Relaxed surfaces of La4Y2O9 (C2/m)

Miller indices refer to the conventional cell with roughly a = 14.3 Å, b = 3.7 Å, c = 9.0 Å, beta = 99.5°. A slab's termination, or an adsorbate's site, needn't be the most stable one. Unless it was free, the lattice is the bulk crystal's, which may come from another functional.

A (401) slab (16 La, 36 O and 8 Y atoms), relaxed in r2SCAN:
60
Lattice="3.8454 0 0 -1.9227 20.6513 0 0 0 26.5403" pbc="T T F"
O 0 4.567 7.946
O 1.923 11.511 7.949
O 0 18.416 8.19
La 1.923 3.451 8.584
La 0 10.383 8.627
Y 1.923 17.487 8.757
O 0 15.241 8.973
O 0 1.422 9.093
O 1.923 8.47 9.144
La 1.923 13.593 9.083
La 0 6.665 9.154
Y 0 20.377 9.331
O 1.923 5.518 9.775
O 0 12.392 9.852
O 1.923 19.391 9.858
O 1.923 16.816 10.812
O 1.923 3.036 10.917
O 0 9.853 10.964
Y 1.923 8.832 11.498
La 0 15.619 11.479
La 0 1.859 11.577
O 0 6.896 11.587
O 1.923 0.02 11.67
O 1.923 13.746 11.706
Y 0 11.868 11.943
La 1.923 5.125 12.071
La 1.923 18.892 12.156
O 1.923 10.949 12.643
O 0 17.736 12.76
O 0 4.013 12.921
O 1.923 8.142 13.619
O 0 15.071 13.78
O 0 1.206 13.898
La 1.923 13.915 14.384
La 0 7.031 14.469
Y 1.923 0.288 14.598
O 1.923 19.061 14.834
O 0 12.136 14.87
Y 0 3.323 15.042
O 1.923 5.26 14.953
La 1.923 10.296 14.964
La 0 17.188 15.061
O 1.923 2.303 15.576
O 0 9.119 15.624
O 1.923 15.99 15.728
O 1.923 13.416 16.683
O 0 20.415 16.689
O 0 6.638 16.765
Y 0 12.43 17.21
O 0 3.685 17.396
La 1.923 5.49 17.386
O 1.923 10.733 17.447
La 1.923 19.214 17.457
O 0 17.566 17.568
Y 1.923 15.32 17.783
La 1.923 1.773 17.913
La 0 8.705 17.957
O 0 14.391 18.351
O 0 0.644 18.591
O 1.923 7.589 18.595

A (401) slab (24 La, 54 O and 12 Y atoms), relaxed in r2SCAN with the first 30 atoms held:
90
Lattice="3.8454 0 0 -1.9227 20.6513 0 0 0 32.3908" pbc="T T F"
O 1.923 8.189 13.67
O 0 1.284 13.912
O 0 15.15 13.869
Y 1.923 0.317 14.506
La 0 7.055 14.469
La 1.923 13.964 14.489
O 1.923 19.057 14.611
O 0 12.156 14.733
O 1.923 5.254 14.854
Y 0 3.343 14.959
La 1.923 10.348 14.977
La 0 17.257 14.996
O 1.923 2.376 15.553
O 0 9.161 15.596
O 1.923 16.122 15.795
O 0 20.345 16.596
O 0 6.655 16.794
O 1.923 13.44 16.837
La 1.923 5.468 17.414
Y 0 12.472 17.431
La 1.923 19.21 17.394
O 1.923 10.562 17.537
O 0 3.66 17.658
O 0 17.41 17.779
La 1.923 1.852 17.902
La 0 8.761 17.922
Y 1.923 15.499 17.885
O 0 0.665 18.522
O 0 14.531 18.479
O 1.923 7.626 18.72
O 0 4.588 7.937
O 1.923 11.543 8.011
O 0 18.388 8.162
La 1.923 3.473 8.558
La 0 10.412 8.699
Y 1.923 17.439 8.734
O 0 15.24 8.956
O 0 1.399 9.06
La 1.923 13.605 9.121
La 0 6.689 9.172
O 1.923 8.488 9.17
Y 0 20.347 9.28
O 1.923 5.532 9.767
O 1.923 19.37 9.812
O 0 12.436 9.941
O 1.923 16.76 10.783
O 1.923 3.026 10.877
O 0 9.855 11
La 0 1.844 11.524
Y 1.923 8.848 11.538
La 0 15.572 11.512
O 0 6.888 11.621
O 1.923 0.017 11.689
O 1.923 13.772 11.851
Y 0 11.871 12.05
La 1.923 5.116 12.064
La 1.923 18.849 12.105
O 1.923 10.915 12.651
O 0 17.684 12.706
O 0 3.973 12.864
O 0 11.842 19.526
O 1.923 4.9 19.74
O 1.923 18.783 19.684
Y 0 3.944 20.341
La 1.923 10.7 20.327
La 0 17.618 20.286
O 1.923 2.044 20.54
O 1.923 15.798 20.701
O 0 8.928 20.77
La 0 0.244 20.879
Y 1.923 6.967 20.853
La 0 13.971 20.866
O 0 5.961 21.39
O 1.923 12.79 21.514
O 0 19.707 21.607
O 0 3.38 22.45
O 1.923 10.284 22.623
O 0 17.097 22.579
Y 1.923 16.12 23.111
O 1.923 7.327 23.221
La 0 9.126 23.219
La 1.923 2.211 23.27
O 0 14.417 23.331
O 0 0.575 23.435
La 0 5.404 23.692
Y 0 19.028 23.657
La 1.923 12.343 23.833
O 1.923 18.079 24.229
O 1.923 4.273 24.38
O 0 11.227 24.453
